Relaxed crystal structures

HfTa5C6 (C2/m), relaxed in r2SCAN:
{"group": "C2/m", "cell": {"a": 5.495, "b": 9.52, "c": 5.496, "beta": 109.46}, "sites": [["Hf", "2a", 0, 0, 0], ["Ta", "2d", 0, 0.5, 0.5], ["Ta", "4g", 0, 0.3332, 0], ["Ta", "4h", 0, 0.1658, 0.5], ["C", "4i", 0.2531, 0, 0.7494], ["C", "8j", 0.2472, 0.3317, 0.7463]]}

HfTa5C6 (C2/m), relaxed in PBEsol:
{"group": "C2/m", "cell": {"a": 5.466, "b": 9.47, "c": 5.466, "beta": 109.47}, "sites": [["Hf", "2a", 0, 0, 0], ["Ta", "2d", 0, 0.5, 0.5], ["Ta", "4g", 0, 0.3331, 0], ["Ta", "4h", 0, 0.1658, 0.5], ["C", "4i", 0.2531, 0, 0.7492], ["C", "8j", 0.2472, 0.3317, 0.7464]]}
